Relaxed structures from a DFT study of CH3 adsorbed on Ru(0001), with a full layer of H in fcc hollows

They can include metastable forms and reference structures, such as a clean host or a free molecule. Learned potentials proposed many of the starting structures, and made any amorphous part.

A slab (CH19Ru64), relaxed in r2SCAN+rVV10 with the first 32 atoms held:
84
Lattice="10.788 0 0 -5.394 9.3427 0 0 0 24" pbc="T T F"
Ru 0 1.557 5
Ru 2.697 1.557 5
Ru 5.394 1.557 5
Ru 8.091 1.557 5
Ru -1.349 3.893 5
Ru 1.349 3.893 5
Ru 4.045 3.893 5
Ru 6.743 3.893 5
Ru -2.697 6.229 5
Ru 0 6.229 5
Ru 2.697 6.229 5
Ru 5.394 6.229 5
Ru -4.045 8.564 5
Ru -1.349 8.564 5
Ru 1.349 8.564 5
Ru 4.045 8.564 5
Ru 1.349 0.779 7.126
Ru 4.045 0.779 7.126
Ru 6.743 0.779 7.126
Ru 9.44 0.779 7.126
Ru 0 3.114 7.126
Ru 2.697 3.114 7.126
Ru 5.394 3.114 7.126
Ru 8.091 3.114 7.126
Ru -1.349 5.45 7.126
Ru 1.349 5.45 7.126
Ru 4.045 5.45 7.126
Ru 6.743 5.45 7.126
Ru -2.697 7.786 7.126
Ru 0 7.786 7.126
Ru 2.697 7.786 7.126
Ru 5.394 7.786 7.126
Ru 0.004 1.552 9.227
Ru 2.704 1.554 9.227
Ru 5.401 1.554 9.231
Ru 8.094 1.554 9.231
Ru -1.342 3.889 9.243
Ru 1.355 3.892 9.227
Ru 4.048 3.886 9.242
Ru 6.747 3.89 9.236
Ru -2.692 6.226 9.236
Ru 0.004 6.228 9.231
Ru 2.704 6.226 9.231
Ru 5.398 6.226 9.236
Ru -4.039 8.566 9.242
Ru -1.342 8.56 9.231
Ru 1.354 8.561 9.232
Ru 4.051 8.56 9.232
Ru 1.355 0.798 11.311
Ru 4.038 0.783 11.338
Ru 6.747 0.774 11.339
Ru 9.463 0.782 11.338
Ru 0.026 3.1 11.31
Ru 2.683 3.099 11.311
Ru 5.403 3.112 11.34
Ru 8.098 3.116 11.34
Ru -1.346 5.444 11.34
Ru 1.357 5.428 11.338
Ru 4.054 5.446 11.341
Ru 6.749 5.446 11.339
Ru -2.691 7.779 11.34
Ru 0.006 7.784 11.339
Ru 2.705 7.781 11.34
Ru 5.401 7.781 11.341
H 0.003 0.014 12.371
H 2.71 0.012 12.366
H -1.327 2.318 12.366
H 4.041 2.319 12.367
H 6.752 2.322 12.377
H -2.682 4.663 12.383
H 0.027 4.661 12.367
H 2.687 4.663 12.37
H 5.396 4.661 12.378
H -4.035 7.011 12.378
H -1.332 7.006 12.377
H 1.358 7 12.364
H 4.048 7.006 12.378
H 0.006 9.34 12.369
H 2.708 9.338 12.364
H 0.422 2.743 14.549
H 1.494 1.325 14.552
H 2.186 2.962 14.562
C 1.365 2.342 14.919
H 1.357 2.339 16.008

A slab (CH19Ru64), relaxed in r2SCAN+rVV10 with the first 32 atoms held:
84
Lattice="10.788 0 0 -5.394 9.3427 0 0 0 24" pbc="T T F"
Ru 0 1.557 5
Ru 2.697 1.557 5
Ru 5.394 1.557 5
Ru 8.091 1.557 5
Ru -1.349 3.893 5
Ru 1.349 3.893 5
Ru 4.045 3.893 5
Ru 6.743 3.893 5
Ru -2.697 6.229 5
Ru 0 6.229 5
Ru 2.697 6.229 5
Ru 5.394 6.229 5
Ru -4.045 8.564 5
Ru -1.349 8.564 5
Ru 1.349 8.564 5
Ru 4.045 8.564 5
Ru 1.349 0.779 7.126
Ru 4.045 0.779 7.126
Ru 6.743 0.779 7.126
Ru 9.44 0.779 7.126
Ru 0 3.114 7.126
Ru 2.697 3.114 7.126
Ru 5.394 3.114 7.126
Ru 8.091 3.114 7.126
Ru -1.349 5.45 7.126
Ru 1.349 5.45 7.126
Ru 4.045 5.45 7.126
Ru 6.743 5.45 7.126
Ru -2.697 7.786 7.126
Ru 0 7.786 7.126
Ru 2.697 7.786 7.126
Ru 5.394 7.786 7.126
Ru 0.004 1.552 9.227
Ru 2.704 1.554 9.227
Ru 5.401 1.554 9.231
Ru 8.094 1.554 9.231
Ru -1.342 3.889 9.243
Ru 1.355 3.892 9.227
Ru 4.048 3.886 9.242
Ru 6.747 3.89 9.236
Ru -2.692 6.226 9.236
Ru 0.004 6.228 9.231
Ru 2.704 6.226 9.232
Ru 5.398 6.226 9.236
Ru -4.039 8.566 9.242
Ru -1.342 8.56 9.231
Ru 1.354 8.561 9.232
Ru 4.051 8.56 9.232
Ru 1.355 0.798 11.311
Ru 4.039 0.783 11.338
Ru 6.747 0.774 11.339
Ru 9.463 0.782 11.338
Ru 0.026 3.1 11.31
Ru 2.683 3.099 11.311
Ru 5.402 3.112 11.34
Ru 8.098 3.116 11.34
Ru -1.346 5.444 11.34
Ru 1.357 5.428 11.338
Ru 4.054 5.447 11.341
Ru 6.749 5.446 11.339
Ru -2.691 7.779 11.34
Ru 0.006 7.784 11.339
Ru 2.705 7.781 11.34
Ru 5.402 7.781 11.341
H 0.004 0.015 12.372
H 2.71 0.011 12.366
H -1.328 2.319 12.365
H 4.041 2.319 12.368
H 6.752 2.322 12.377
H -2.682 4.663 12.383
H 0.027 4.66 12.368
H 2.688 4.663 12.369
H 5.396 4.661 12.378
H -4.035 7.011 12.378
H -1.332 7.006 12.377
H 1.358 6.999 12.364
H 4.048 7.006 12.378
H 0.006 9.34 12.369
H 2.709 9.338 12.364
H 1.936 1.479 14.572
H 0.351 2.283 14.564
H 1.84 3.253 14.576
C 1.374 2.337 14.936
H 1.367 2.334 16.025

A slab (CH19Ru64), relaxed in r2SCAN+rVV10 with the first 32 atoms held:
84
Lattice="10.788 0 0 -5.394 9.3427 0 0 0 24" pbc="T T F"
Ru 0 1.557 5
Ru 2.697 1.557 5
Ru 5.394 1.557 5
Ru 8.091 1.557 5
Ru -1.349 3.893 5
Ru 1.349 3.893 5
Ru 4.045 3.893 5
Ru 6.743 3.893 5
Ru -2.697 6.229 5
Ru 0 6.229 5
Ru 2.697 6.229 5
Ru 5.394 6.229 5
Ru -4.045 8.564 5
Ru -1.349 8.564 5
Ru 1.349 8.564 5
Ru 4.045 8.564 5
Ru 1.349 0.779 7.126
Ru 4.045 0.779 7.126
Ru 6.743 0.779 7.126
Ru 9.44 0.779 7.126
Ru 0 3.114 7.126
Ru 2.697 3.114 7.126
Ru 5.394 3.114 7.126
Ru 8.091 3.114 7.126
Ru -1.349 5.45 7.126
Ru 1.349 5.45 7.126
Ru 4.045 5.45 7.126
Ru 6.743 5.45 7.126
Ru -2.697 7.786 7.126
Ru 0 7.786 7.126
Ru 2.697 7.786 7.126
Ru 5.394 7.786 7.126
Ru 0.004 1.555 9.236
Ru 2.702 1.555 9.236
Ru 5.398 1.556 9.231
Ru 8.098 1.555 9.232
Ru -1.343 3.888 9.231
Ru 1.355 3.894 9.242
Ru 4.052 3.889 9.231
Ru 6.748 3.89 9.232
Ru -2.694 6.226 9.231
Ru 0.004 6.224 9.227
Ru 2.704 6.225 9.227
Ru 5.401 6.225 9.231
Ru -4.04 8.561 9.236
Ru -1.342 8.56 9.243
Ru 1.355 8.563 9.227
Ru 4.048 8.558 9.242
Ru 1.355 0.775 11.339
Ru 4.048 0.772 11.34
Ru 6.752 0.756 11.338
Ru 9.448 0.775 11.341
Ru 0.008 3.109 11.341
Ru 2.703 3.108 11.34
Ru 5.4 3.112 11.339
Ru 8.099 3.11 11.34
Ru 6.748 5.446 11.339
Ru -1.325 5.454 11.338
Ru 1.355 5.47 11.311
Ru 4.039 5.454 11.338
Ru -2.69 7.787 11.34
Ru 0.026 7.771 11.31
Ru 2.683 7.77 11.311
Ru 5.403 7.784 11.34
H -1.346 2.334 12.378
H 1.359 2.34 12.378
H 4.062 2.335 12.377
H 6.752 2.328 12.364
H -2.686 4.667 12.364
H 0.003 4.684 12.37
H 2.71 4.684 12.368
H 5.4 4.668 12.369
H -4.036 6.994 12.377
H -1.325 6.989 12.367
H 4.043 6.99 12.365
H -2.682 9.334 12.383
H 0.026 9.333 12.365
H 2.686 9.333 12.372
H 5.396 9.332 12.378
H 1.125 5.977 14.561
H 2.398 7.217 14.573
H 0.687 7.7 14.551
C 1.399 6.966 14.927
H 1.386 6.968 16.016

A slab (CH19Ru64), relaxed in rev-vdW-DF2 with the first 32 atoms held:
84
Lattice="10.8452 0 0 -5.4226 9.3922 0 0 0 24.1272" pbc="T T F"
Ru 0 1.565 5.027
Ru 2.711 1.565 5.027
Ru 5.423 1.565 5.027
Ru 8.134 1.565 5.027
Ru -1.356 3.914 5.027
Ru 1.356 3.914 5.027
Ru 4.066 3.914 5.027
Ru 6.779 3.914 5.027
Ru -2.711 6.262 5.027
Ru 0 6.262 5.027
Ru 2.711 6.262 5.027
Ru 5.423 6.262 5.027
Ru -4.066 8.609 5.027
Ru -1.356 8.609 5.027
Ru 1.356 8.609 5.027
Ru 4.066 8.609 5.027
Ru 1.356 0.783 7.164
Ru 4.066 0.783 7.164
Ru 6.779 0.783 7.164
Ru 9.49 0.783 7.164
Ru 0 3.131 7.164
Ru 2.711 3.131 7.164
Ru 5.423 3.131 7.164
Ru 8.134 3.131 7.164
Ru -1.356 5.479 7.164
Ru 1.356 5.479 7.164
Ru 4.066 5.479 7.164
Ru 6.779 5.479 7.164
Ru -2.711 7.827 7.164
Ru 0 7.827 7.164
Ru 2.711 7.827 7.164
Ru 5.423 7.827 7.164
Ru 0.012 1.559 9.284
Ru 2.709 1.558 9.286
Ru 5.425 1.562 9.278
Ru 8.141 1.563 9.277
Ru -1.35 3.909 9.277
Ru 1.36 3.905 9.277
Ru 4.07 3.911 9.279
Ru 6.783 3.911 9.276
Ru -2.707 6.261 9.278
Ru 0.006 6.26 9.276
Ru 2.716 6.259 9.279
Ru 5.426 6.26 9.278
Ru -4.061 8.616 9.286
Ru -1.353 8.608 9.278
Ru 1.36 8.605 9.276
Ru 4.077 8.61 9.277
Ru 4.094 0.782 11.381
Ru 6.783 0.782 11.387
Ru 9.472 0.781 11.383
Ru -0.007 3.147 11.383
Ru 2.731 3.147 11.385
Ru 5.427 3.129 11.387
Ru 8.139 3.128 11.388
Ru -1.352 5.476 11.386
Ru 1.362 5.477 11.389
Ru 4.071 5.477 11.394
Ru 6.782 5.476 11.387
Ru -2.697 7.804 11.381
Ru 0.008 7.823 11.39
Ru 2.716 7.822 11.389
Ru 5.418 7.802 11.384
Ru 1.362 0.779 11.607
H 8.135 0.002 12.435
H -1.345 2.342 12.436
H 4.065 2.341 12.437
H 6.788 2.35 12.432
H 1.357 2.423 12.384
H -0.001 4.695 12.435
H 2.718 4.692 12.442
H 5.435 4.689 12.434
H 8.137 4.687 12.431
H -4.061 7.049 12.437
H -1.344 7.039 12.437
H 1.361 7.041 12.436
H 4.074 7.041 12.442
H -2.643 9.353 12.386
H 0.01 9.385 12.437
H 5.359 9.354 12.383
C 1.362 0.779 13.841
H 0.462 1.297 14.19
H 2.261 1.299 14.188
H -4.06 9.132 14.187

A slab (CH19Ru64), relaxed in vdW-DF2 with the first 32 atoms held:
84
Lattice="11.1785 0 0 -5.5893 9.6809 0 0 0 24.8688" pbc="T T F"
Ru 0 1.613 5.181
Ru 2.795 1.613 5.181
Ru 5.589 1.613 5.181
Ru 8.384 1.613 5.181
Ru -1.398 4.034 5.181
Ru 1.398 4.034 5.181
Ru 4.191 4.034 5.181
Ru 6.987 4.034 5.181
Ru -2.795 6.455 5.181
Ru 0 6.455 5.181
Ru 2.795 6.455 5.181
Ru 5.589 6.455 5.181
Ru -4.191 8.874 5.181
Ru -1.398 8.874 5.181
Ru 1.398 8.874 5.181
Ru 4.191 8.874 5.181
Ru 1.398 0.807 7.384
Ru 4.191 0.807 7.384
Ru 6.987 0.807 7.384
Ru 9.782 0.807 7.384
Ru 0 3.227 7.384
Ru 2.795 3.227 7.384
Ru 5.589 3.227 7.384
Ru 8.384 3.227 7.384
Ru -1.398 5.647 7.384
Ru 1.398 5.647 7.384
Ru 4.191 5.647 7.384
Ru 6.987 5.647 7.384
Ru -2.795 8.068 7.384
Ru 0 8.068 7.384
Ru 2.795 8.068 7.384
Ru 5.589 8.068 7.384
Ru 0.015 1.605 9.568
Ru 2.789 1.604 9.569
Ru 5.592 1.61 9.565
Ru 8.391 1.611 9.564
Ru -1.391 4.029 9.564
Ru 1.402 4.024 9.564
Ru 4.196 4.032 9.566
Ru 6.991 4.031 9.559
Ru -2.79 6.454 9.565
Ru 0.007 6.453 9.561
Ru 2.799 6.452 9.565
Ru 5.593 6.452 9.565
Ru -4.186 8.884 9.569
Ru -1.396 8.873 9.565
Ru 1.402 8.869 9.561
Ru 4.204 8.875 9.564
Ru 4.222 0.809 11.731
Ru 6.992 0.805 11.739
Ru 9.761 0.807 11.733
Ru -0.01 3.245 11.733
Ru 2.819 3.244 11.735
Ru 5.593 3.225 11.739
Ru 8.39 3.224 11.74
Ru -1.393 5.643 11.739
Ru 1.404 5.645 11.742
Ru 4.196 5.645 11.747
Ru 6.99 5.645 11.739
Ru -2.781 8.041 11.731
Ru 5.587 8.038 11.735
Ru 0.009 8.062 11.743
Ru 2.8 8.063 11.742
Ru 1.406 0.802 12.04
H 1.396 2.509 12.722
H -2.714 9.634 12.726
H 5.513 9.638 12.721
H -1.394 2.418 12.767
H 4.197 2.417 12.769
H 6.994 2.423 12.761
H 0 4.844 12.767
H 2.8 4.842 12.771
H 5.598 4.835 12.765
H 8.385 4.833 12.761
H -4.186 7.259 12.769
H -1.385 7.255 12.766
H 1.402 7.258 12.766
H 4.193 7.256 12.771
H 0.011 9.673 12.766
H 2.792 9.68 12.767
C 1.408 0.8 14.307
H 0.511 1.317 14.637
H 2.304 1.319 14.639
H -4.181 9.447 14.639

A slab (CH19Ru64), relaxed in RPBE with the first 32 atoms held:
84
Lattice="10.939 0 0 -5.4695 9.4735 0 0 0 24.336" pbc="T T F"
Ru 0 1.579 5.07
Ru 2.735 1.579 5.07
Ru 5.47 1.579 5.07
Ru 8.204 1.579 5.07
Ru -1.368 3.947 5.07
Ru 1.368 3.947 5.07
Ru 4.102 3.947 5.07
Ru 6.837 3.947 5.07
Ru -2.735 6.316 5.07
Ru 0 6.316 5.07
Ru 2.735 6.316 5.07
Ru 5.469 6.316 5.07
Ru -4.102 8.684 5.07
Ru -1.368 8.684 5.07
Ru 1.368 8.684 5.07
Ru 4.102 8.684 5.07
Ru 1.368 0.79 7.226
Ru 4.102 0.79 7.226
Ru 6.837 0.79 7.226
Ru 9.572 0.79 7.226
Ru 0 3.158 7.226
Ru 2.735 3.158 7.226
Ru 5.469 3.158 7.226
Ru 8.204 3.158 7.226
Ru -1.368 5.526 7.226
Ru 1.368 5.526 7.226
Ru 4.102 5.526 7.226
Ru 6.837 5.526 7.226
Ru -2.735 7.895 7.226
Ru 0 7.895 7.226
Ru 2.735 7.895 7.226
Ru 5.47 7.895 7.226
Ru 0.012 1.572 9.362
Ru 2.731 1.571 9.363
Ru 5.471 1.575 9.358
Ru 8.211 1.576 9.358
Ru -1.361 3.943 9.358
Ru 1.371 3.938 9.356
Ru 4.104 3.946 9.359
Ru 6.841 3.945 9.353
Ru -2.731 6.317 9.358
Ru 0.006 6.315 9.354
Ru 2.738 6.314 9.359
Ru 5.472 6.315 9.359
Ru -4.097 8.692 9.363
Ru -1.366 8.684 9.357
Ru 1.371 8.68 9.354
Ru 4.112 8.686 9.356
Ru 4.129 0.787 11.479
Ru 6.842 0.788 11.486
Ru 9.554 0.785 11.482
Ru -0.005 3.175 11.482
Ru 2.753 3.175 11.484
Ru 5.475 3.157 11.486
Ru 8.208 3.156 11.487
Ru -1.363 5.522 11.485
Ru 1.374 5.524 11.488
Ru 4.106 5.524 11.494
Ru 6.84 5.522 11.486
Ru -2.719 7.873 11.479
Ru 0.008 7.89 11.489
Ru 2.74 7.89 11.489
Ru 5.464 7.87 11.483
Ru 1.375 0.785 11.757
H 8.204 0 12.517
H -1.363 2.366 12.512
H 1.369 2.441 12.489
H 4.106 2.365 12.514
H 6.846 2.369 12.514
H -2.731 4.729 12.514
H 0 4.738 12.517
H 2.741 4.736 12.523
H 5.48 4.731 12.518
H -4.097 7.103 12.514
H -1.355 7.099 12.517
H 1.373 7.102 12.516
H 4.107 7.1 12.523
H -2.668 9.435 12.493
H 5.408 9.436 12.489
H 0.012 9.466 12.517
C 1.374 0.785 14.001
H 0.475 1.304 14.348
H 2.272 1.306 14.349
H -4.096 9.221 14.348

A slab (H16Ru64), relaxed in RPBE with the first 32 atoms held:
80
Lattice="10.939 0 0 -5.4695 9.4735 0 0 0 24.336" pbc="T T F"
Ru 0 1.579 5.07
Ru 2.735 1.579 5.07
Ru 5.47 1.579 5.07
Ru 8.204 1.579 5.07
Ru -1.368 3.947 5.07
Ru 1.368 3.947 5.07
Ru 4.102 3.947 5.07
Ru 6.837 3.947 5.07
Ru -2.735 6.316 5.07
Ru 0 6.316 5.07
Ru 2.735 6.316 5.07
Ru 5.469 6.316 5.07
Ru -4.102 8.684 5.07
Ru -1.368 8.684 5.07
Ru 1.368 8.684 5.07
Ru 4.102 8.684 5.07
Ru 1.368 0.79 7.226
Ru 4.102 0.79 7.226
Ru 6.837 0.79 7.226
Ru 9.572 0.79 7.226
Ru 0 3.158 7.226
Ru 2.735 3.158 7.226
Ru 5.469 3.158 7.226
Ru 8.204 3.158 7.226
Ru -1.368 5.526 7.226
Ru 1.368 5.526 7.226
Ru 4.102 5.526 7.226
Ru 6.837 5.526 7.226
Ru -2.735 7.895 7.226
Ru 0 7.895 7.226
Ru 2.735 7.895 7.226
Ru 5.47 7.895 7.226
Ru 0.005 1.577 9.359
Ru 2.739 1.577 9.359
Ru 5.474 1.577 9.359
Ru 8.209 1.577 9.359
Ru -1.363 3.945 9.359
Ru 1.372 3.945 9.359
Ru 4.107 3.945 9.359
Ru 6.841 3.945 9.359
Ru -2.73 6.314 9.359
Ru 0.005 6.313 9.359
Ru 2.739 6.314 9.359
Ru 5.474 6.313 9.359
Ru -4.098 8.682 9.359
Ru -1.363 8.682 9.359
Ru 1.372 8.682 9.359
Ru 4.107 8.682 9.359
Ru 1.373 0.786 11.494
Ru 4.108 0.786 11.494
Ru 6.843 0.786 11.494
Ru 9.578 0.786 11.494
Ru 0.006 3.155 11.494
Ru 2.741 3.155 11.494
Ru 5.475 3.155 11.494
Ru 8.21 3.155 11.494
Ru -1.362 5.523 11.493
Ru 1.373 5.523 11.494
Ru 4.108 5.523 11.493
Ru 6.843 5.523 11.494
Ru -2.729 7.891 11.494
Ru 0.006 7.891 11.494
Ru 2.74 7.891 11.494
Ru 5.475 7.891 11.494
H -1.36 2.364 12.52
H 1.375 2.364 12.52
H 4.11 2.364 12.521
H 6.845 2.364 12.52
H -2.727 4.732 12.52
H 0.008 4.732 12.52
H 2.743 4.732 12.52
H 5.478 4.732 12.52
H -4.094 7.101 12.52
H -1.36 7.101 12.52
H 1.375 7.101 12.52
H 4.11 7.101 12.52
H -5.462 9.469 12.52
H -2.727 9.469 12.52
H 0.008 9.469 12.52
H 2.743 9.469 12.52

A slab (CH19Ru64), relaxed in rev-vdW-DF2 with the first 32 atoms held:
84
Lattice="10.8452 0 0 -5.4226 9.3922 0 0 0 24.1272" pbc="T T F"
Ru 0 1.565 5.027
Ru 2.711 1.565 5.027
Ru 5.423 1.565 5.027
Ru 8.134 1.565 5.027
Ru -1.356 3.914 5.027
Ru 1.356 3.914 5.027
Ru 4.066 3.914 5.027
Ru 6.779 3.914 5.027
Ru -2.711 6.262 5.027
Ru 0 6.262 5.027
Ru 2.711 6.262 5.027
Ru 5.423 6.262 5.027
Ru -4.066 8.609 5.027
Ru -1.356 8.609 5.027
Ru 1.356 8.609 5.027
Ru 4.066 8.609 5.027
Ru 1.356 0.783 7.164
Ru 4.066 0.783 7.164
Ru 6.779 0.783 7.164
Ru 9.49 0.783 7.164
Ru 0 3.131 7.164
Ru 2.711 3.131 7.164
Ru 5.423 3.131 7.164
Ru 8.134 3.131 7.164
Ru -1.356 5.479 7.164
Ru 1.356 5.479 7.164
Ru 4.066 5.479 7.164
Ru 6.779 5.479 7.164
Ru -2.711 7.827 7.164
Ru 0 7.827 7.164
Ru 2.711 7.827 7.164
Ru 5.423 7.827 7.164
Ru 0.004 1.561 9.275
Ru 2.718 1.562 9.275
Ru 5.429 1.562 9.28
Ru 8.137 1.563 9.28
Ru -1.349 3.91 9.29
Ru 1.362 3.912 9.275
Ru 4.07 3.908 9.289
Ru 6.783 3.91 9.284
Ru -2.706 6.259 9.284
Ru 0.004 6.26 9.28
Ru 2.718 6.259 9.28
Ru 5.427 6.259 9.284
Ru -4.06 8.61 9.289
Ru -1.349 8.606 9.28
Ru 1.361 8.607 9.281
Ru 4.073 8.605 9.28
Ru 1.362 0.803 11.37
Ru 4.059 0.787 11.397
Ru 6.783 0.779 11.398
Ru 9.512 0.787 11.396
Ru 0.026 3.116 11.37
Ru 2.697 3.115 11.37
Ru 5.43 3.129 11.399
Ru 8.14 3.132 11.399
Ru -1.353 5.473 11.399
Ru 1.363 5.458 11.396
Ru 4.074 5.475 11.399
Ru 6.784 5.476 11.398
Ru -2.706 7.821 11.399
Ru 0.006 7.825 11.397
Ru 2.718 7.823 11.398
Ru 5.43 7.822 11.399
H 0.006 0.016 12.438
H 2.72 0.015 12.435
H -1.33 2.333 12.434
H 4.059 2.334 12.435
H 6.787 2.336 12.444
H -2.698 4.689 12.45
H 0.026 4.682 12.434
H 2.7 4.683 12.438
H 5.425 4.687 12.446
H -4.058 7.047 12.446
H -1.341 7.043 12.444
H 1.365 7.037 12.432
H 4.07 7.043 12.444
H 0.004 9.39 12.437
H 2.722 9.389 12.432
H 1.353 1.303 14.782
H 2.255 2.85 14.769
H 0.464 2.858 14.769
C 1.357 2.34 15.141
H 1.358 2.349 16.238

A slab (CH19Ru64), relaxed in vdW-DF2 with the first 32 atoms held:
84
Lattice="11.1785 0 0 -5.5893 9.6809 0 0 0 24.8688" pbc="T T F"
Ru 0 1.613 5.181
Ru 2.795 1.613 5.181
Ru 5.589 1.613 5.181
Ru 8.384 1.613 5.181
Ru -1.398 4.034 5.181
Ru 1.398 4.034 5.181
Ru 4.191 4.034 5.181
Ru 6.987 4.034 5.181
Ru -2.795 6.455 5.181
Ru 0 6.455 5.181
Ru 2.795 6.455 5.181
Ru 5.589 6.455 5.181
Ru -4.191 8.874 5.181
Ru -1.398 8.874 5.181
Ru 1.398 8.874 5.181
Ru 4.191 8.874 5.181
Ru 1.398 0.807 7.384
Ru 4.191 0.807 7.384
Ru 6.987 0.807 7.384
Ru 9.782 0.807 7.384
Ru 0 3.227 7.384
Ru 2.795 3.227 7.384
Ru 5.589 3.227 7.384
Ru 8.384 3.227 7.384
Ru -1.398 5.647 7.384
Ru 1.398 5.647 7.384
Ru 4.191 5.647 7.384
Ru 6.987 5.647 7.384
Ru -2.795 8.068 7.384
Ru 0 8.068 7.384
Ru 2.795 8.068 7.384
Ru 5.589 8.068 7.384
Ru 0.005 1.609 9.558
Ru 2.802 1.609 9.559
Ru 5.597 1.61 9.565
Ru 8.387 1.611 9.565
Ru -1.39 4.03 9.578
Ru 1.404 4.033 9.558
Ru 4.195 4.028 9.576
Ru 6.992 4.03 9.569
Ru -2.788 6.451 9.569
Ru 0.004 6.452 9.565
Ru 2.802 6.451 9.565
Ru 5.593 6.452 9.57
Ru -4.185 8.875 9.576
Ru -1.391 8.87 9.565
Ru 1.403 8.871 9.569
Ru 4.198 8.869 9.565
Ru 1.402 0.838 11.719
Ru 4.182 0.812 11.747
Ru 6.99 0.805 11.75
Ru 9.805 0.812 11.746
Ru 0.036 3.206 11.717
Ru 2.77 3.207 11.718
Ru 1.405 5.624 11.746
Ru 6.992 5.644 11.748
Ru 0.004 8.066 11.749
Ru 2.803 8.062 11.749
Ru 5.601 3.224 11.751
Ru 8.386 3.228 11.751
Ru -1.397 5.645 11.751
Ru 4.2 5.647 11.752
Ru -2.786 8.059 11.751
Ru 5.593 8.061 11.752
H 0.008 0.018 12.764
H 2.794 0.015 12.759
H 5.59 0 12.764
H -1.372 2.412 12.758
H 4.178 2.413 12.759
H 6.993 2.408 12.78
H -2.785 4.835 12.778
H 0.019 4.823 12.758
H 2.783 4.825 12.764
H 5.588 4.832 12.773
H -4.186 7.266 12.773
H -1.384 7.261 12.78
H 1.403 7.255 12.758
H 4.19 7.261 12.78
H 2.803 9.679 12.758
H 1.373 1.391 15.231
H 2.35 2.878 15.212
H 0.573 2.981 15.227
C 1.435 2.419 15.588
H 1.445 2.427 16.677

A slab (CH19Ru64), relaxed in RPBE with the first 32 atoms held:
84
Lattice="10.939 0 0 -5.4695 9.4735 0 0 0 24.336" pbc="T T F"
Ru 0 1.579 5.07
Ru 2.735 1.579 5.07
Ru 5.47 1.579 5.07
Ru 8.204 1.579 5.07
Ru -1.368 3.947 5.07
Ru 1.368 3.947 5.07
Ru 4.102 3.947 5.07
Ru 6.837 3.947 5.07
Ru -2.735 6.316 5.07
Ru 0 6.316 5.07
Ru 2.735 6.316 5.07
Ru 5.469 6.316 5.07
Ru -4.102 8.684 5.07
Ru -1.368 8.684 5.07
Ru 1.368 8.684 5.07
Ru 4.102 8.684 5.07
Ru 1.368 0.79 7.226
Ru 4.102 0.79 7.226
Ru 6.837 0.79 7.226
Ru 9.572 0.79 7.226
Ru 0 3.158 7.226
Ru 2.735 3.158 7.226
Ru 5.469 3.158 7.226
Ru 8.204 3.158 7.226
Ru -1.368 5.526 7.226
Ru 1.368 5.526 7.226
Ru 4.102 5.526 7.226
Ru 6.837 5.526 7.226
Ru -2.735 7.895 7.226
Ru 0 7.895 7.226
Ru 2.735 7.895 7.226
Ru 5.47 7.895 7.226
Ru 0.004 1.575 9.354
Ru 2.741 1.576 9.354
Ru 5.476 1.576 9.358
Ru 8.207 1.576 9.358
Ru -1.361 3.944 9.368
Ru 1.373 3.946 9.354
Ru 4.105 3.942 9.367
Ru 6.841 3.944 9.362
Ru -2.729 6.314 9.362
Ru 0.004 6.315 9.357
Ru 2.741 6.314 9.358
Ru 5.473 6.314 9.362
Ru -4.096 8.685 9.367
Ru -1.361 8.68 9.358
Ru 1.372 8.681 9.359
Ru 4.107 8.68 9.358
Ru 1.373 0.81 11.466
Ru 4.093 0.795 11.495
Ru 6.841 0.786 11.496
Ru 9.595 0.795 11.495
Ru 0.025 3.144 11.466
Ru 2.72 3.143 11.466
Ru 5.477 3.156 11.497
Ru 8.21 3.159 11.497
Ru -1.366 5.521 11.497
Ru 1.375 5.504 11.494
Ru 4.109 5.523 11.497
Ru 6.842 5.523 11.496
Ru -2.729 7.889 11.497
Ru 0.005 7.893 11.496
Ru 2.741 7.891 11.496
Ru 5.476 7.891 11.497
H 0.006 0.018 12.52
H 2.74 0.016 12.516
H -1.342 2.355 12.515
H 4.091 2.356 12.516
H 6.844 2.357 12.524
H -2.724 4.731 12.53
H 0.025 4.722 12.515
H 2.722 4.723 12.519
H 5.471 4.729 12.525
H -4.094 7.108 12.525
H -1.354 7.105 12.524
H 1.375 7.098 12.512
H 4.103 7.105 12.524
H 0.002 9.472 12.517
H 2.745 9.471 12.512
H 2.347 2.839 16.122
H 1.503 1.26 16.153
H 0.559 2.781 16.204
C 1.487 2.292 16.525
H 1.537 2.286 17.621
